Relaxed point defects in KGaP2 (P212121)

Each is one defect in a periodic cell, named by the atoms that it adds and removes. Nearby atoms may have rearranged, and its site needn't be the most stable one. Unless it was free, the lattice is the bulk crystal's, which may come from another functional.

One Ga vacancy (Ga15K16P32, charge +1, atomic moments summing to 0.9 μB), loosely relaxed in r2SCAN:
63
Lattice="10.4947 0 0 5.2473 -10.4829 0 0 0 -14.5615" pbc="T T T"
Ga 13.766 -10.43 -14.465
Ga 3.293 -5.177 -14.52
Ga 5.922 -2.593 -14.545
Ga 11.208 -2.534 -14.529
Ga 3.48 -0.079 -14.433
P 7.462 -7.657 -14.033
P 9.282 -3.528 -13.411
P 12.904 -7.055 -13.255
P 7.793 -1.914 -13.267
P 9.317 -8.555 -13.237
P 4.113 -3.386 -13.191
P 2.546 -1.851 -13.16
P 14.385 -8.582 -13.094
K 6.63 -4.873 -11.819
K 11.737 -9.869 -11.564
K 6.545 -9.763 -11.619
K 11.819 -4.478 -11.512
K 9.087 -1.927 -10.26
K 3.815 -7.114 -10.17
K 3.925 -1.985 -10.15
K 9.194 -7.206 -10.132
P 7.961 -9.736 -8.622
P 13.239 -9.699 -8.59
P 6.431 -6.023 -8.619
P 7.982 -4.459 -8.629
P 1.159 -0.807 -8.582
P 6.44 -0.768 -8.574
P 11.676 -6.013 -8.534
P 2.727 -4.464 -8.548
Ga 9.813 -10.463 -7.3
Ga 15.071 -10.468 -7.264
Ga 7.197 -7.888 -7.316
Ga 12.459 -7.879 -7.266
Ga 4.587 -5.232 -7.273
Ga 9.806 -5.201 -7.266
Ga 1.933 -2.634 -7.253
Ga 7.21 -2.628 -7.293
P 5.389 -8.638 -5.97
P 10.596 -8.628 -6.005
P 3.824 -7.088 -5.965
P 9.032 -7.081 -6.016
P 5.379 -3.392 -5.986
P 3.809 -1.838 -5.994
P 9.037 -1.826 -5.955
P 10.592 -3.38 -5.929
K 11.749 -5.927 -4.421
K 6.478 -0.671 -4.394
K 6.533 -5.961 -4.332
K 1.275 -0.688 -4.277
K 9.301 -8.554 -3.052
K 3.979 -3.32 -3.06
K 14.549 -8.538 -2.92
K 9.226 -3.106 -2.827
P 10.472 -6.004 -1.441
P 11.965 -9.704 -1.315
P 6.573 -4.469 -1.314
P 11.971 -4.395 -1.321
P 5.19 -0.796 -1.327
P 5.142 -6.027 -1.172
P 6.995 -9.358 -1.024
P 10.585 -0.421 -1.031
Ga 8.496 -5.434 -0.272
Ga 11.139 -7.833 -0.049

One Ga vacancy (Ga15K16P32, charge +3), loosely relaxed in r2SCAN:
63
Lattice="10.4947 0 0 5.2473 -10.4829 0 0 0 -14.5615" pbc="T T T"
Ga 3.291 -5.132 -14.49
Ga 5.869 -2.586 -14.531
Ga 11.191 -2.528 -14.523
Ga 13.698 -10.434 -14.446
Ga 3.437 -0.116 -14.418
P 7.41 -7.667 -14.193
P 9.243 -3.515 -13.465
P 9.21 -8.534 -13.285
P 12.912 -7.102 -13.29
P 7.762 -1.918 -13.268
P 4.081 -3.368 -13.152
P 2.502 -1.847 -13.118
P 14.322 -8.623 -13.033
K 6.63 -4.838 -11.791
K 11.609 -9.926 -11.56
K 6.527 -9.737 -11.575
K 11.775 -4.479 -11.501
K 9.129 -1.901 -10.279
K 3.851 -7.096 -10.155
K 9.239 -7.207 -10.089
K 3.946 -2.001 -10.12
P 7.997 -9.74 -8.605
P 13.273 -9.71 -8.587
P 6.469 -6.014 -8.632
P 8.021 -4.453 -8.639
P 1.197 -0.794 -8.575
P 6.478 -0.762 -8.57
P 11.718 -5.988 -8.519
P 2.762 -4.464 -8.518
Ga 9.853 -10.459 -7.299
Ga 15.117 -10.459 -7.262
Ga 7.225 -7.878 -7.324
Ga 12.508 -7.873 -7.287
Ga 4.644 -5.232 -7.277
Ga 9.835 -5.176 -7.273
Ga 1.972 -2.618 -7.253
Ga 7.252 -2.628 -7.303
P 5.428 -8.631 -5.965
P 10.636 -8.609 -6.036
P 3.865 -7.087 -5.983
P 9.075 -7.071 -6.043
P 5.419 -3.387 -5.995
P 3.854 -1.834 -6.005
P 9.066 -1.814 -5.963
P 10.622 -3.357 -5.942
K 11.78 -5.923 -4.431
K 6.502 -0.663 -4.388
K 6.577 -5.969 -4.319
K 1.301 -0.688 -4.267
K 9.282 -8.573 -3.091
K 3.948 -3.353 -3.102
K 14.505 -8.53 -2.942
K 9.202 -3.105 -2.863
P 10.466 -6 -1.453
P 11.899 -9.711 -1.281
P 6.522 -4.493 -1.261
P 11.969 -4.402 -1.277
P 5.133 -0.815 -1.328
P 5.13 -6.051 -1.09
P 6.949 -9.45 -1.046
P 10.507 -0.429 -1.022
Ga 8.5 -5.416 -0.309
Ga 11.098 -7.824 -0.055

One Ga vacancy (Ga15K16P32, charge -1, atomic moments summing to 1 μB), relaxed in r2SCAN:
63
Lattice="10.4947 0 0 5.2473 -10.4829 0 0 0 -14.5615" pbc="T T T"
Ga 5.923 -2.581 -14.538
Ga 11.177 -2.635 -14.53
P 9.277 -8.561 -13.359
P 7.685 -7.069 -13.432
P 14.562 -8.706 -13.335
P 13.044 -7.163 -13.342
P 4.086 -3.409 -13.235
P 9.327 -3.412 -13.205
P 2.518 -1.865 -13.215
P 7.758 -1.867 -13.198
K 6.631 -9.682 -11.757
K 6.614 -4.57 -11.656
K 11.898 -4.607 -11.687
K 11.801 -9.795 -11.65
K 9.089 -7.088 -10.36
K 3.897 -7.174 -10.338
K 9.162 -1.89 -10.258
K 3.881 -1.925 -10.242
P 7.987 -9.679 -8.602
P 13.232 -9.689 -8.577
P 6.418 -6.031 -8.589
P 11.668 -6.043 -8.585
P 2.723 -4.48 -8.614
P 7.967 -4.468 -8.615
P 1.186 -0.753 -8.603
P 6.432 -0.764 -8.581
Ga 15.084 -10.455 -7.265
Ga 9.824 -10.446 -7.272
Ga 7.194 -7.867 -7.266
Ga 12.44 -7.876 -7.252
Ga 4.561 -5.238 -7.284
Ga 9.807 -5.232 -7.295
Ga 1.952 -2.621 -7.315
Ga 7.203 -2.629 -7.302
P 9.036 -7.066 -5.963
P 5.363 -3.392 -6.007
P 10.619 -3.392 -6.016
P 3.797 -1.839 -6.007
P 9.054 -1.842 -6.005
P 5.363 -8.631 -5.934
P 10.593 -8.628 -5.934
P 3.799 -7.075 -5.948
K 11.742 -5.961 -4.309
K 6.499 -0.712 -4.281
K 6.468 -5.946 -4.245
K 1.273 -0.705 -4.226
K 4.054 -3.389 -2.958
K 9.289 -3.372 -3.02
K 9.069 -8.507 -2.816
K 14.536 -8.433 -2.682
P 11.907 -9.742 -1.336
P 10.433 -5.977 -1.34
P 12.015 -4.46 -1.264
P 6.737 -4.34 -1.334
P 10.378 -0.868 -1.31
P 5.079 -0.783 -1.288
P 6.518 -9.673 -1.099
P 5.401 -6.054 -1.12
Ga 11.171 -7.852 -0.066
Ga 3.458 -5.295 -0.035
Ga 8.574 -5.211 -0.038
Ga 8.517 -0.079 -0.027
Ga 3.193 -0.016 -0.02

One Ga vacancy (Ga15K16P32, charge -3), relaxed in r2SCAN:
63
Lattice="10.4947 0 0 5.2473 -10.4829 0 0 0 -14.5615" pbc="T T T"
Ga 11.105 -2.643 -14.551
Ga 13.809 -10.437 -14.457
Ga 11.146 -7.853 -14.548
Ga 8.483 -5.339 -14.494
P 9.363 -8.724 -13.278
P 12.944 -7.047 -13.272
P 4.075 -3.42 -13.302
P 2.508 -1.879 -13.304
P 9.273 -3.405 -13.221
P 7.724 -1.835 -13.211
P 14.408 -8.644 -13.091
P 7.973 -7.065 -13.025
K 6.545 -9.685 -12.13
K 6.622 -4.648 -11.727
K 11.84 -4.54 -11.692
K 11.855 -9.778 -11.596
K 3.874 -1.819 -10.397
K 3.898 -7.169 -10.32
K 9.124 -1.828 -10.335
K 9.235 -7.238 -10.222
P 7.974 -9.705 -8.615
P 13.225 -9.705 -8.555
P 6.433 -6.02 -8.577
P 11.71 -6.019 -8.579
P 2.763 -4.455 -8.599
P 7.986 -4.461 -8.603
P 1.176 -0.775 -8.602
P 6.422 -0.774 -8.557
Ga 9.809 -10.456 -7.268
Ga 15.078 -10.473 -7.264
Ga 7.202 -7.88 -7.283
Ga 12.462 -7.868 -7.258
Ga 4.592 -5.226 -7.259
Ga 9.837 -5.234 -7.293
Ga 1.963 -2.622 -7.304
Ga 7.199 -2.638 -7.282
P 5.372 -8.638 -5.951
P 10.607 -8.623 -5.961
P 3.811 -7.085 -5.965
P 9.047 -7.068 -5.983
P 5.367 -3.379 -5.954
P 10.636 -3.422 -5.986
P 9.062 -1.874 -5.995
P 3.8 -1.833 -5.986
K 6.488 -5.915 -4.281
K 1.16 -0.786 -4.327
K 11.84 -6.024 -4.166
K 6.596 -0.669 -4.234
K 9.249 -3.386 -2.919
K 3.818 -3.083 -2.861
K 9.164 -8.573 -2.849
K 14.705 -8.474 -2.459
P 5.032 -5.738 -1.604
P 6.781 -9.994 -1.536
P 11.993 -9.667 -1.301
P 10.321 -6.034 -1.308
P 11.871 -4.475 -1.291
P 6.717 -4.412 -1.311
P 5.218 -0.752 -1.325
P 10.325 -0.849 -1.283
Ga 3.338 -5.286 -0.081
Ga 3.282 -0.046 -0.094
Ga 5.956 -2.597 -0.024

One Ga vacancy (Ga15K16P32, charge +2, atomic moments summing to 0.4 μB), loosely relaxed in r2SCAN:
63
Lattice="10.4947 0 0 5.2473 -10.4829 0 0 0 -14.5615" pbc="T T T"
Ga 3.283 -5.165 -14.516
Ga 5.889 -2.582 -14.532
Ga 11.175 -2.544 -14.522
Ga 13.717 -10.43 -14.442
Ga 3.426 -0.115 -14.433
P 7.423 -7.676 -14.146
P 9.251 -3.544 -13.427
P 9.233 -8.553 -13.286
P 12.909 -7.066 -13.267
P 7.777 -1.92 -13.265
P 4.089 -3.391 -13.173
P 2.508 -1.867 -13.142
P 14.336 -8.609 -13.038
K 6.64 -4.824 -11.773
K 6.53 -9.743 -11.583
K 11.65 -9.903 -11.547
K 11.801 -4.483 -11.489
K 9.118 -1.9 -10.266
K 3.833 -7.109 -10.151
K 9.228 -7.192 -10.112
K 3.945 -1.999 -10.127
P 7.991 -9.734 -8.604
P 13.263 -9.7 -8.597
P 6.464 -6.017 -8.625
P 8.014 -4.451 -8.639
P 1.197 -0.8 -8.579
P 6.471 -0.773 -8.569
P 11.712 -6.004 -8.521
P 2.755 -4.46 -8.535
Ga 9.853 -10.459 -7.295
Ga 15.101 -10.455 -7.273
Ga 7.222 -7.875 -7.316
Ga 12.496 -7.88 -7.266
Ga 4.626 -5.221 -7.275
Ga 9.835 -5.179 -7.27
Ga 7.249 -2.629 -7.293
Ga 1.967 -2.624 -7.247
P 5.415 -8.63 -5.967
P 10.632 -8.622 -6
P 3.859 -7.076 -5.967
P 9.072 -7.078 -6.037
P 5.413 -3.382 -5.987
P 3.845 -1.831 -5.998
P 9.07 -1.808 -5.966
P 10.62 -3.362 -5.929
K 11.766 -5.921 -4.429
K 6.499 -0.672 -4.385
K 6.569 -5.955 -4.342
K 1.296 -0.682 -4.284
K 9.287 -8.572 -3.069
K 3.942 -3.332 -3.087
K 14.514 -8.538 -2.936
K 9.222 -3.103 -2.874
P 10.459 -6.015 -1.442
P 11.922 -9.711 -1.295
P 6.531 -4.468 -1.289
P 11.956 -4.408 -1.304
P 5.146 -0.804 -1.32
P 5.117 -6.027 -1.183
P 6.933 -9.44 -1.05
P 10.512 -0.449 -1.039
Ga 8.491 -5.4 -0.311
Ga 11.127 -7.832 -0.04

One Ga vacancy (Ga15K16P32, charge -2, atomic moments summing to 0.5 μB), relaxed in r2SCAN:
63
Lattice="10.4947 0 0 5.2473 -10.4829 0 0 0 -14.5615" pbc="T T T"
Ga 13.845 -10.461 -14.487
Ga 8.503 -5.303 -14.511
Ga 11.113 -2.651 -14.541
Ga 5.948 -2.591 -14.532
P 9.335 -8.682 -13.32
P 14.562 -8.579 -13.266
P 12.978 -7.076 -13.278
P 4.069 -3.415 -13.252
P 2.488 -1.884 -13.252
P 9.29 -3.42 -13.194
P 7.75 -1.841 -13.179
P 7.914 -7.086 -13.1
K 6.582 -9.728 -11.856
K 11.921 -9.738 -11.654
K 6.605 -4.609 -11.678
K 11.869 -4.559 -11.669
K 3.901 -7.157 -10.337
K 3.888 -1.863 -10.329
K 9.133 -1.9 -10.272
K 9.196 -7.191 -10.217
P 7.972 -9.696 -8.615
P 13.234 -9.693 -8.591
P 6.423 -6.026 -8.578
P 11.697 -6.018 -8.584
P 2.754 -4.46 -8.604
P 7.978 -4.472 -8.597
P 1.177 -0.769 -8.606
P 6.431 -0.764 -8.592
Ga 9.82 -10.456 -7.294
Ga 15.073 -10.464 -7.278
Ga 7.199 -7.876 -7.274
Ga 12.456 -7.869 -7.273
Ga 4.579 -5.229 -7.262
Ga 9.831 -5.234 -7.285
Ga 1.96 -2.621 -7.311
Ga 7.188 -2.63 -7.301
P 5.368 -8.641 -5.953
P 10.61 -8.634 -5.972
P 3.804 -7.09 -5.969
P 9.051 -7.076 -5.977
P 5.361 -3.373 -5.971
P 10.626 -3.405 -5.994
P 9.05 -1.86 -6.008
P 3.797 -1.822 -6.001
K 6.479 -5.915 -4.284
K 1.173 -0.766 -4.32
K 11.808 -6.001 -4.211
K 6.567 -0.684 -4.244
K 9.178 -8.598 -2.887
K 9.227 -3.381 -2.942
K 3.831 -3.118 -2.903
K 14.671 -8.48 -2.564
P 5.03 -5.762 -1.56
P 6.75 -9.937 -1.485
P 11.985 -9.701 -1.279
P 10.332 -6.03 -1.312
P 11.876 -4.471 -1.289
P 6.69 -4.415 -1.272
P 10.346 -0.863 -1.291
P 5.194 -0.767 -1.282
Ga 3.327 -5.256 -0.06
Ga 3.229 -0.087 -0.087
Ga 11.17 -7.849 -0.023

One P vacancy (Ga16K16P31, charge +1), relaxed in r2SCAN:
63
Lattice="10.4947 0 0 5.2473 -10.4829 0 0 0 -14.5615" pbc="T T T"
Ga 5.893 -2.595 -14.552
Ga 11.151 -7.822 -14.545
Ga 3.263 -5.241 -14.534
P 9.278 -8.616 -13.269
P 14.564 -8.643 -13.263
P 7.722 -7.063 -13.27
P 4.028 -3.365 -13.251
P 9.323 -3.404 -13.312
P 7.766 -1.852 -13.295
P 2.455 -1.815 -13.268
P 12.993 -7.089 -13.224
K 11.804 -9.841 -11.744
K 6.629 -4.474 -11.654
K 6.644 -9.693 -11.569
K 11.854 -4.537 -11.58
K 9.165 -1.836 -10.368
K 9.217 -7.171 -10.266
K 3.745 -1.917 -10.259
K 3.91 -7.205 -10.237
P 13.058 -9.79 -8.727
P 6.555 -5.94 -8.702
P 8.098 -4.39 -8.624
P 6.29 -0.867 -8.626
P 2.758 -4.528 -8.473
P 1.117 -0.712 -8.473
P 7.909 -9.659 -8.417
P 11.719 -6.067 -8.378
Ga 14.901 -10.322 -7.33
Ga 12.484 -8.03 -7.275
Ga 7.103 -7.741 -7.27
Ga 4.715 -5.334 -7.325
Ga 7.183 -2.634 -7.279
Ga 9.818 -5.188 -7.185
Ga 1.924 -2.633 -7.239
Ga 4.542 -0.031 -7.205
P 4.587 -7.888 -6.391
P 10.6 -8.666 -5.884
P 9.038 -7.078 -5.891
P 5.381 -3.489 -5.917
P 10.554 -3.282 -5.916
P 3.809 -1.94 -5.933
P 8.987 -1.727 -5.946
K 1.267 -0.447 -4.52
K 11.858 -5.864 -4.386
K 6.547 -5.976 -4.19
K 6.451 -0.774 -4.209
K 14.416 -8.596 -2.999
K 9.29 -8.551 -2.885
K 9.223 -3.305 -2.931
K 3.939 -3.244 -2.873
P 6.674 -9.666 -1.358
P 10.381 -0.752 -1.376
P 11.925 -9.681 -1.266
P 5.082 -6.002 -1.314
P 10.382 -6.013 -1.333
P 11.93 -4.461 -1.315
P 6.644 -4.448 -1.298
P 5.123 -0.749 -1.274
Ga 8.507 -10.466 -0.006
Ga 5.896 -7.834 -0.026
Ga 8.524 -5.253 -0.029
Ga 11.151 -2.59 -0.048
Ga 8.556 -0.01 -0.019

One P vacancy (Ga16K16P31, charge -1), relaxed in r2SCAN:
63
Lattice="10.4947 0 0 5.2473 -10.4829 0 0 0 -14.5615" pbc="T T T"
Ga 11.137 -2.602 -14.56
Ga 8.517 -5.242 -14.536
P 9.3 -8.653 -13.277
P 14.546 -8.641 -13.283
P 7.735 -7.099 -13.253
P 12.981 -7.086 -13.273
P 4.05 -3.406 -13.272
P 2.493 -1.847 -13.262
P 9.289 -3.383 -13.238
P 7.716 -1.833 -13.238
K 6.608 -9.786 -11.627
K 11.856 -4.5 -11.552
K 11.883 -9.693 -11.505
K 6.611 -4.56 -11.547
K 3.883 -7.123 -10.242
K 9.091 -7.147 -10.188
K 4.042 -2.013 -10.229
K 9.137 -1.931 -10.16
P 8.109 -9.813 -8.762
P 1.32 -0.873 -8.747
P 2.752 -4.532 -8.599
P 7.932 -4.532 -8.551
P 6.573 -0.696 -8.588
P 13.344 -9.581 -8.484
P 6.356 -6.097 -8.464
P 11.669 -6.06 -8.535
Ga 9.899 -10.469 -7.331
Ga 15.404 -10.245 -7.349
Ga 7.014 -8.19 -7.321
Ga 9.785 -5.259 -7.252
Ga 2.001 -2.681 -7.341
Ga 7.271 -2.58 -7.296
Ga 12.532 -7.78 -7.069
Ga 4.494 -5.285 -7.112
P 9.175 -1.701 -6.063
P 8.933 -7.195 -6.007
P 5.438 -3.353 -5.995
P 10.639 -3.351 -5.995
P 3.84 -1.839 -6.043
P 10.58 -8.661 -5.949
P 3.668 -6.891 -5.657
K 6.441 -5.984 -4.386
K 6.516 -0.713 -4.366
K 1.323 -0.577 -4.447
K 11.537 -5.909 -4.3
K 3.934 -3.466 -3.123
K 9.209 -3.302 -3.051
K 9.255 -8.564 -2.966
K 14.397 -8.545 -2.979
P 6.658 -9.698 -1.336
P 11.902 -9.718 -1.309
P 5.129 -6.013 -1.314
P 10.349 -6.006 -1.283
P 6.681 -4.456 -1.304
P 11.903 -4.452 -1.293
P 5.104 -0.8 -1.339
P 10.356 -0.78 -1.333
Ga 11.144 -7.856 -0.009
Ga 5.903 -7.845 -0.016
Ga 3.275 -5.252 -0.013
Ga 5.895 -2.612 -0.009
Ga 3.271 -0.021 -0.023
Ga 8.513 -0.017 -0.004

One P vacancy (Ga16K16P31, charge -3), loosely relaxed in r2SCAN:
63
Lattice="10.4947 0 0 5.2473 -10.4829 0 0 0 -14.5615" pbc="T T T"
Ga 3.303 -5.267 -14.542
Ga 8.496 -5.245 -14.547
Ga 11.135 -2.571 -14.536
P 9.298 -8.653 -13.283
P 14.55 -8.656 -13.281
P 7.705 -7.094 -13.258
P 12.974 -7.102 -13.262
P 4.075 -3.432 -13.244
P 9.282 -3.38 -13.243
P 2.476 -1.808 -13.244
P 7.714 -1.825 -13.245
K 6.601 -9.736 -11.56
K 11.861 -4.489 -11.587
K 11.891 -9.704 -11.506
K 6.613 -4.543 -11.536
K 3.876 -7.117 -10.237
K 9.07 -7.145 -10.171
K 3.984 -1.961 -10.229
K 9.164 -1.901 -10.149
P 8.08 -9.767 -8.687
P 1.279 -0.829 -8.698
P 11.673 -6.05 -8.572
P 2.736 -4.496 -8.637
P 7.957 -4.508 -8.588
P 6.558 -0.708 -8.587
P 13.363 -9.62 -8.473
P 6.387 -6.084 -8.515
Ga 9.901 -10.456 -7.312
Ga 9.804 -5.24 -7.252
Ga 1.989 -2.651 -7.339
Ga 7.268 -2.612 -7.308
Ga 15.366 -10.263 -7.165
Ga 6.994 -8.129 -7.182
Ga 4.503 -5.266 -7.185
Ga 12.549 -7.784 -7.103
P 9.02 -7.165 -5.997
P 5.422 -3.369 -6.029
P 10.68 -3.376 -5.975
P 3.839 -1.836 -6.04
P 9.127 -1.802 -6.017
P 10.654 -8.671 -5.928
P 3.653 -6.827 -5.706
K 6.459 -6.001 -4.445
K 6.511 -0.779 -4.361
K 1.321 -0.606 -4.447
K 11.549 -5.928 -4.282
K 14.406 -8.592 -3.11
K 3.936 -3.494 -3.145
K 9.276 -8.57 -2.982
K 9.228 -3.337 -3.047
P 6.67 -9.682 -1.382
P 5.097 -6.043 -1.364
P 10.353 -0.775 -1.359
P 11.894 -9.72 -1.336
P 10.358 -6.006 -1.273
P 6.672 -4.476 -1.347
P 11.91 -4.443 -1.257
P 5.1 -0.818 -1.335
Ga 5.883 -7.85 -0.042
Ga 11.144 -7.869 0.001
Ga 5.899 -2.642 -0.005
Ga 3.252 -0.008 -0.024
Ga 8.509 -0.017 -0.024

One interstitial Ga atom (Ga17K16P32, charge +3), relaxed in r2SCAN:
65
Lattice="10.4947 0 0 5.2473 -10.4829 0 0 0 -14.5615" pbc="T T T"
Ga 5.905 -2.488 -14.551
Ga 11.259 -2.466 -14.552
Ga 13.818 -10.374 -14.471
Ga 8.567 -10.332 -14.477
Ga 5.879 -7.744 -14.453
Ga 11.218 -7.707 -14.479
P 9.257 -3.315 -13.289
P 4.038 -3.228 -13.318
P 13.04 -6.926 -13.161
P 7.734 -1.775 -13.222
P 2.511 -1.681 -13.213
P 9.378 -8.48 -13.149
P 14.569 -8.515 -13.138
P 7.901 -6.869 -13.137
K 5.378 -5.429 -11.78
K 11.896 -9.757 -11.596
K 11.975 -4.35 -11.565
K 6.632 -9.691 -11.483
Ga 8.6 -4.941 -11.484
K 3.946 -1.938 -10.269
K 9.095 -1.807 -10.227
K 3.772 -7.422 -10.046
K 9.495 -7.701 -9.92
P 7.943 -4.679 -8.932
P 6.436 -6.229 -8.742
P 11.768 -6.081 -8.672
P 2.807 -4.53 -8.655
P 7.961 -9.884 -8.559
P 13.214 -9.789 -8.554
P 1.165 -0.917 -8.585
P 6.387 -0.795 -8.643
Ga 9.876 -5.32 -7.46
Ga 7.168 -2.665 -7.455
Ga 4.632 -5.328 -7.376
Ga 7.197 -8.02 -7.328
Ga 12.46 -7.941 -7.277
Ga 1.981 -2.744 -7.32
Ga 4.566 -0.084 -7.25
Ga 9.833 -0.078 -7.288
P 9.031 -7.105 -6.118
P 5.447 -3.52 -6.081
P 10.583 -3.524 -6.102
P 9.018 -1.988 -6.131
P 5.372 -8.722 -5.994
P 10.585 -8.664 -6.019
P 3.841 -7.134 -6.041
P 3.854 -1.999 -6.011
K 11.77 -5.973 -4.36
K 1.278 -0.784 -4.361
K 6.524 -6.02 -4.299
K 6.53 -0.723 -4.327
K 9.253 -3.282 -3.066
K 9.261 -8.522 -3.009
K 14.499 -8.505 -2.991
K 4.042 -3.273 -2.979
P 10.415 -5.934 -1.302
P 6.674 -4.34 -1.307
P 11.922 -4.338 -1.295
P 11.981 -9.564 -1.205
P 6.704 -9.542 -1.197
P 5.159 -5.928 -1.209
P 5.145 -0.613 -1.244
P 10.408 -0.636 -1.24
Ga 8.543 -5.147 -0.105
Ga 3.271 -5.119 0

One interstitial Ga atom (Ga17K16P32, charge -1), relaxed in r2SCAN:
65
Lattice="10.4947 0 0 5.2473 -10.4829 0 0 0 -14.5615" pbc="T T T"
Ga 8.404 -10.464 -14.531
Ga 11.033 -7.831 -14.504
Ga 8.412 -0.002 -14.48
Ga 11.038 -2.562 -14.446
P 7.424 -6.919 -13.46
P 4.088 -3.525 -13.392
P 9.096 -8.542 -13.337
P 2.476 -1.857 -13.261
P 14.406 -8.668 -13.121
P 12.814 -7.14 -13.07
P 9.237 -3.368 -13.09
P 7.68 -1.796 -13.07
K 6.604 -9.701 -11.636
K 11.931 -4.442 -11.569
K 11.691 -9.734 -11.5
K 6.558 -4.446 -11.469
K 9.151 -6.982 -10.472
K 3.978 -1.902 -10.355
K 3.986 -7.152 -10.243
K 9.232 -1.873 -10.19
P 8.181 -9.686 -8.606
P 13.341 -9.734 -8.589
P 11.794 -6.054 -8.579
P 6.592 -6.044 -8.567
P 2.875 -4.5 -8.614
P 1.367 -0.759 -8.618
P 8.134 -4.479 -8.549
P 6.55 -0.82 -8.541
Ga 15.23 -10.476 -7.313
Ga 7.391 -7.873 -7.269
Ga 12.574 -7.904 -7.271
Ga 4.723 -5.255 -7.288
Ga 2.121 -2.635 -7.331
Ga 9.97 -5.262 -7.243
Ga 7.332 -2.663 -7.243
Ga 4.725 -0.003 -7.231
P 5.536 -8.657 -6.018
P 3.959 -7.117 -6.027
P 5.487 -3.447 -5.95
P 10.798 -3.395 -6.03
P 3.933 -1.878 -5.968
P 9.216 -1.841 -6.006
P 10.772 -8.668 -5.902
P 9.202 -7.095 -5.909
K 1.401 -0.765 -4.278
K 12.012 -6.098 -4.104
K 6.548 -1.018 -4.086
K 6.482 -6.044 -4.032
K 14.305 -9.087 -3.351
K 9.531 -3.412 -3.18
K 9.194 -8.567 -2.912
K 4.039 -3.443 -2.826
P 4.333 -6.538 -1.63
P 7.031 -3.88 -1.58
P 6.534 -9.771 -1.329
P 11.849 -9.641 -1.268
P 10.303 -5.992 -1.3
P 10.209 -0.834 -1.279
P 5.012 -0.688 -1.269
P 11.798 -4.385 -1.234
Ga 5.561 -7.968 -0.158
Ga 5.738 -5.258 -0.107
Ga 8.509 -5.053 -0.094
Ga 3.014 -5.42 -0.019
Ga 5.966 -2.453 -0.029

One interstitial Ga atom (Ga17K16P32, charge -3), loosely relaxed in r2SCAN:
65
Lattice="10.4947 0 0 5.2473 -10.4829 0 0 0 -14.5615" pbc="T T T"
Ga 5.813 -7.888 -14.556
Ga 8.544 -5.325 -14.539
Ga 5.801 -2.635 -14.489
P 12.754 -7.119 -13.516
P 9.203 -8.66 -13.278
P 14.421 -8.654 -13.323
P 3.88 -3.465 -13.286
P 9.224 -3.445 -13.259
P 2.335 -1.872 -13.336
P 7.629 -7.127 -13.234
P 7.648 -1.822 -13.224
Ga 10.518 -6.39 -12.47
K 6.688 -4.386 -11.424
K 11.869 -9.641 -11.326
K 6.232 -9.382 -11.166
K 11.522 -3.855 -10.976
K 3.744 -6.514 -10.68
K 3.649 -1.762 -10.486
K 8.886 -1.646 -10.088
K 9.321 -7.318 -9.689
P 14.03 -9.118 -8.943
P 6.08 -1.302 -8.832
P 8.007 -9.81 -8.527
P 6.479 -6.068 -8.53
P 8.067 -4.512 -8.496
P 1.246 -0.901 -8.475
P 11.864 -5.898 -8.429
P 2.927 -4.361 -8.401
Ga 12.786 -7.867 -7.457
Ga 4.682 -0.184 -7.397
Ga 15.173 -10.314 -7.348
Ga 7.121 -2.668 -7.329
Ga 7.249 -7.948 -7.237
Ga 9.924 -5.205 -7.208
Ga 4.715 -5.244 -7.113
Ga 2.06 -2.622 -7.083
P 10.841 -8.736 -6.236
P 9.23 -7.208 -6.078
P 9.025 -1.736 -6.102
P 10.569 -3.317 -5.904
P 5.509 -8.634 -5.778
P 3.937 -7.093 -5.805
P 3.891 -1.844 -5.754
P 5.461 -3.414 -5.748
K 11.78 -5.969 -4.506
K 1.18 -0.797 -4.266
K 6.56 -0.691 -4.341
K 6.68 -6.013 -4.196
K 9.197 -8.809 -3.249
K 9.036 -3.271 -3.045
K 14.388 -8.552 -2.887
K 3.949 -3.417 -2.902
P 10.16 -6.02 -1.65
P 11.753 -4.494 -1.48
P 11.784 -9.763 -1.37
P 6.585 -9.72 -1.331
P 5.046 -6.023 -1.289
P 5.019 -0.854 -1.317
P 10.254 -0.8 -1.333
P 6.607 -4.479 -1.215
Ga 10.913 -7.814 -0.244
Ga 3.083 -5.269 -0.098
Ga 11.015 -2.703 -0.061
Ga 3.173 -0.04 -0.034
Ga 8.403 -0.026 -0.013
